Relaxed surfaces of AgCdNbTiO6 (R3)

Miller indices refer to the conventional cell with roughly a = 5.4 Å, c = 13.8 Å. A slab's termination, or an adsorbate's site, needn't be the most stable one. Unless it was free, the lattice is the bulk crystal's, which may come from another functional.

A (01-15) slab (10 Ag, 10 Cd, 10 Nb, 60 O and 10 Ti atoms), relaxed in r2SCAN with the first 36 atoms held:
100
Lattice="9.4933 0 0 -3.1086 10.4106 0 0 0 26.7043" pbc="T T F"
Cd 0.407 0.122 11.189
Cd -1.147 5.327 11.189
Nb 5.097 4.357 11.611
Nb 3.543 9.562 11.611
O 6.893 3.74 11.821
O 5.339 8.945 11.821
O 2.507 1.124 12.025
O 0.953 6.329 12.025
Ag 1.92 3.408 12.16
Ag 0.366 8.613 12.16
O 6.943 0.922 12.267
O 5.388 6.127 12.267
Ti 8.303 2.479 12.828
Ti 6.749 7.685 12.828
O -0.18 4.02 13.052
O -1.734 9.225 13.052
O 4.415 3.623 13.237
O 2.86 8.828 13.237
O 0.088 1.247 13.367
O -1.466 6.452 13.367
Cd 5.237 1.564 13.574
Cd 3.683 6.769 13.574
Nb 1.989 0.594 13.996
Nb 0.434 5.799 13.996
O 2.23 5.182 14.205
O 0.676 10.388 14.205
O 7.337 2.566 14.41
O 5.783 7.772 14.41
Ag 6.75 4.85 14.545
Ag 5.196 10.056 14.545
O 2.28 2.364 14.652
O 0.725 7.569 14.652
Ti 3.64 3.922 15.212
Ti 2.086 9.127 15.212
O 6.205 0.257 15.436
O 4.65 5.462 15.436
O 5.408 3.944 7.196
O 3.512 10.145 7.249
Ag 5.843 1.798 7.254
Ag 1.94 0.625 7.658
O -0.277 1.381 8.13
O 7.282 6.533 8.073
Ti 6.619 4.829 8.224
Ti 5.008 10.311 8.257
O 6.189 8.871 8.352
O 8.068 3.772 8.473
O 4.017 0.692 8.591
Cd 3.681 3.943 8.568
Ag 4.647 7.274 8.639
Cd 1.993 9.156 8.592
O 2.873 6.004 8.693
O 0.193 7.86 8.767
O 1.933 2.719 8.905
Nb -1.571 8.076 9.163
Nb 0.137 3.017 9.289
O 5.688 4.981 9.769
O -1.208 9.912 9.813
O 0.58 4.823 9.903
O 4.251 10.307 9.866
Ti 3.61 1.041 10.349
Ti 2.071 6.18 10.315
O 2.724 8.023 10.541
O 4.336 2.749 10.584
O -0.334 2.249 10.937
O -1.935 7.376 10.886
O 3.222 5.158 11.241
O 1.66 10.369 11.175
Cd 0.25 2.949 15.402
Cd -1.315 8.124 15.396
O -0.183 5.088 15.733
O -1.781 10.255 15.702
O 4.861 2.709 15.878
O 3.296 7.926 15.897
Nb 6.795 2.027 16.397
Nb 5.189 7.213 16.474
O 8.663 1.422 16.625
O 7.06 6.655 16.728
O 0.881 9.273 16.728
O 2.497 4.108 16.776
Ag 3.536 1.148 16.927
O 7.251 3.798 16.908
Ag 1.919 6.361 16.937
O 5.528 9.002 17.143
Ti 0.27 0.087 17.719
Ti -1.355 5.31 17.688
O 6.182 1.376 18.023
O 4.475 6.511 17.991
O 1.581 1.65 18.06
O -0.028 6.818 18.11
Nb 1.863 3.449 18.392
Nb 0.3 8.632 18.377
O -1.352 9.463 18.539
O 0.162 4.175 18.591
Cd 3.689 9.738 18.627
Cd 5.076 4.699 19.04
O 8.72 0.331 19.119
O 7.125 5.111 19.118
Ag 8.07 2.534 19.252
O 1.797 9.004 19.381
O 3.233 3.828 19.565

A (01-15) slab (5 Ag, 5 Cd, 5 Nb, 30 O and 5 Ti atoms), relaxed in r2SCAN with the first 19 atoms held:
50
Lattice="5.4324 0 0 2.7162 9.0964 0 0 0 26.1436" pbc="T T F"
Nb 5.432 2.075 10.943
O 1.105 3.62 11.153
O 5.073 7.765 11.357
Ag 2.716 7.856 11.492
O 3.819 2.861 11.599
Ti 2.716 4.61 12.16
O 6.961 6.019 12.384
O 0.508 1.211 12.569
O 4.263 5.482 12.7
Cd 2.716 1.41 12.906
Nb 5.432 7.116 13.328
O 6.537 8.661 13.538
O 2.357 3.709 13.742
Ag 5.432 3.801 13.877
O 3.819 7.902 13.984
Ti 5.432 0.555 14.545
O 4.245 1.964 14.769
O 5.941 6.252 14.954
O 1.547 1.427 15.084
O 4.134 5.106 7.347
Ti 5.34 3.86 7.559
O 1.619 4.378 7.721
O 3.181 0.288 7.902
Ag 2.538 2.349 7.968
Cd 5.279 0.331 8.252
O 3.704 7.575 8.535
Nb 2.729 5.999 8.611
O 4.949 2.732 8.844
O 6.508 6.776 9.072
Ti 5.407 8.708 9.698
O 1.361 0.934 9.859
O 3.285 5.212 10.14
O 4.16 0.449 10.387
Cd 5.474 5.536 10.679
Cd 2.701 6.498 15.376
Nb 2.739 3.033 15.784
O 3.795 4.65 15.997
O 7.75 8.718 16.043
O 6.503 3.843 16.307
Ag 5.5 8.908 16.553
Ti 5.47 5.385 17.009
O 3.184 2.148 17.308
O 4.314 7.037 17.297
O 6.895 6.506 17.514
Cd 5.393 2.289 17.741
Nb 2.808 7.718 18.278
O 5.234 4.36 18.453
O 0.179 0.42 18.605
Ag 3.888 5.278 19.756
O 2.851 7.083 19.956

A (10-11) slab (3 Ag, 3 Cd, 3 Nb, 18 O and 3 Ti atoms), relaxed in r2SCAN with the first 12 atoms held:
30
Lattice="5.4324 0 0 -2.7162 4.8705 0 0 0 27.8441" pbc="T T F"
O 0.508 1.612 11.546
O 1.547 4.119 11.844
Ti 0 3.414 12.589
O 3.821 2.227 13.355
Ag 0 0.061 13.729
O -0.36 4.781 13.791
O 1.103 2.51 14.188
Nb 2.716 1.709 14.825
O 4.245 0.562 15.708
Cd 0 3.497 15.873
O 3.224 3.126 16
O 1.547 0.763 16.298
O 3.787 2.216 7.288
Ag 0.007 3.252 8.318
Ti 2.741 1.862 8.572
O 1.214 0.652 8.873
O 2.064 3.442 9.265
O 3.857 1.164 9.882
Nb 0.121 0.156 10.337
O -1.232 3.91 11.213
Cd 2.666 1.967 11.557
Ti -0.037 0.128 17.053
O 1.169 3.737 17.766
O -0.375 1.542 18.144
Ag 2.584 1.735 18.317
O -1.829 3.963 18.864
Nb -0.015 3.509 19.257
O 3.138 0.232 20.101
Cd -0.155 0.44 20.234
O 0.405 2.413 20.673

A (02-21) slab (5 Ag, 5 Cd, 5 Nb, 30 O and 5 Ti atoms), relaxed in r2SCAN with the first 19 atoms held:
50
Lattice="5.4324 0 0 -2.7162 9.3547 0 0 0 26.0072" pbc="T T F"
Ti 0 1.977 11.051
O 3.821 0.569 11.16
O 3.224 5.172 11.595
Cd 0 5.558 11.66
O 1.103 0.421 12.028
Nb 0 8.768 12.206
O 1.529 7.339 12.437
O -0.36 2.607 12.76
Ag 2.716 2.769 12.777
O -1.169 7.235 13.051
Ti 2.716 6.26 13.37
O 1.105 4.852 13.479
O 3.224 0.1 13.914
Cd 0 0.486 13.979
O 3.819 4.704 14.347
Nb 0 3.696 14.525
O 1.529 2.267 14.756
O 2.357 6.89 15.079
Ag 0 7.052 15.096
O -0.064 0.797 6.353
Ag 1.182 2.384 6.947
O -1.029 7.963 7.557
Nb -2.496 9.06 7.77
O 2.41 3.434 8.221
O 1.457 8.016 8.226
O -1.401 5.641 8.884
Ti -0.026 6.93 8.873
O 0.552 0.752 9.319
Cd 2.69 1.45 9.441
Nb 2.813 4.487 9.73
O 1.202 5.654 9.673
O 4.235 3.033 10.13
O -0.412 7.753 10.402
Ag 2.664 7.749 10.476
O 1.494 2.984 10.762
O 4.203 2.347 15.44
Ti 2.757 1.15 15.719
O -1.455 8.973 15.77
O 0.575 4.575 16.209
Cd 2.783 4.266 16.256
O 1.32 9.141 16.466
Nb 2.731 7.92 16.845
O -1.744 6.021 17.255
O 2.445 1.619 17.461
Ti -0.035 5.529 17.767
O 1.053 6.993 17.942
Cd 0.052 8.941 18.337
Ag 1.203 2.911 18.437
O -2.012 8.508 18.438
O -0.027 4.416 19.092

A (11-20) slab (4 Ag, 4 Cd, 4 Nb, 24 O and 4 Ti atoms), relaxed in r2SCAN with the first 16 atoms held:
40
Lattice="5.5767 0 0 0.2849 7.7801 0 0 0 26.0885" pbc="T T F"
O 5.774 5.837 11.36
Nb 0.17 0.115 11.719
Ag 2.984 2.03 11.719
Ti 0.335 4.021 11.719
Cd 3.339 6.064 11.719
O 0.084 1.955 12.227
O 4.091 4.263 12.822
O 1.94 7.425 12.824
O 4.635 7.511 13.248
O 1.354 4.136 13.266
O 2.844 1.947 14.076
Ti 2.981 0.131 14.435
Cd 0.408 2.174 14.435
Nb 3.1 4.005 14.435
Ag 0.338 5.92 14.435
O 3.015 5.845 14.944
O 1.937 4.484 7.489
Ag 0.434 5.977 7.99
O 4.723 7.746 8.009
O 2.386 1.865 8.515
Cd 0.138 1.69 8.607
Nb 2.757 3.759 8.907
O 4.623 3.502 9.121
Ti 3.331 7.719 9.146
O 3.06 5.904 9.506
O 1.108 0.269 10.116
O 3.978 0.343 10.646
O 1.711 3.639 10.562
O 1.088 0.328 15.471
O 4.526 3.551 15.568
O 1.609 3.599 15.796
O 3.909 0.192 16.079
Nb 0.163 0.154 17.052
Ti 0.566 3.942 17.213
O 5.424 5.753 17.212
Cd 3.216 5.943 17.243
O 5.543 2.012 17.652
Ag 3.47 2.708 17.88
O 1.829 7.397 18.079
O 1.977 4.222 18.25

A (11-23) slab (5 Ag, 5 Cd, 5 Nb, 30 O and 5 Ti atoms), relaxed in r2SCAN with the first 20 atoms held:
50
Lattice="5.5767 0 0 2.6459 9.0295 0 0 0 26.4831" pbc="T T F"
O 1.354 1.724 11.253
Cd 5.985 6.417 11.319
O 2.844 6.839 11.269
O 4.091 2.07 11.558
Ti 5.912 3.17 11.816
O 1.705 4.414 11.966
O 4.586 4.834 12.071
O 5.661 8.504 12.072
Ag 2.984 8.931 12.359
Nb 3.1 5.628 12.971
O 5.774 2.712 13.609
O 6.931 6.627 13.593
Cd 3.339 2.29 13.659
O 4.091 6.973 13.898
Ti 5.912 8.072 14.156
O 4.635 0.287 14.307
O 1.94 0.707 14.411
O 3.015 4.377 14.412
Ag 5.915 4.803 14.699
Nb 0.454 1.501 15.312
O 5.74 4.629 6.82
Ag 5.763 8.619 7.786
Nb 5.408 5.069 8.456
O 3.67 5.857 8.644
O 2.693 1.717 8.922
Cd 0.511 1.512 9.024
O 6.602 6.42 9.086
O 5.611 3.568 9.617
Ti 2.859 7.334 9.588
O 4.337 8.378 9.557
O 7.288 8.988 9.585
Ag 2.838 3.907 9.828
Nb 3.062 0.798 10.68
O 4.291 2.399 15.85
O 5.782 7.619 15.878
Cd 3.418 6.96 16.028
O 1.462 2.761 16.233
O 0.453 0.105 16.682
Ti 3.249 3.821 16.675
O 4.693 5.106 16.695
O 1.978 5.478 16.814
Ag 3.249 0.654 17.355
Nb 6.02 6.182 17.816
O 3.199 3.136 18.258
O 4.369 7.288 18.317
O 7.003 7.765 18.521
Ti 3.085 8.556 18.48
Cd 1.085 2.968 18.916
O 6.115 4.986 19.14
O 0.77 0.983 19.388
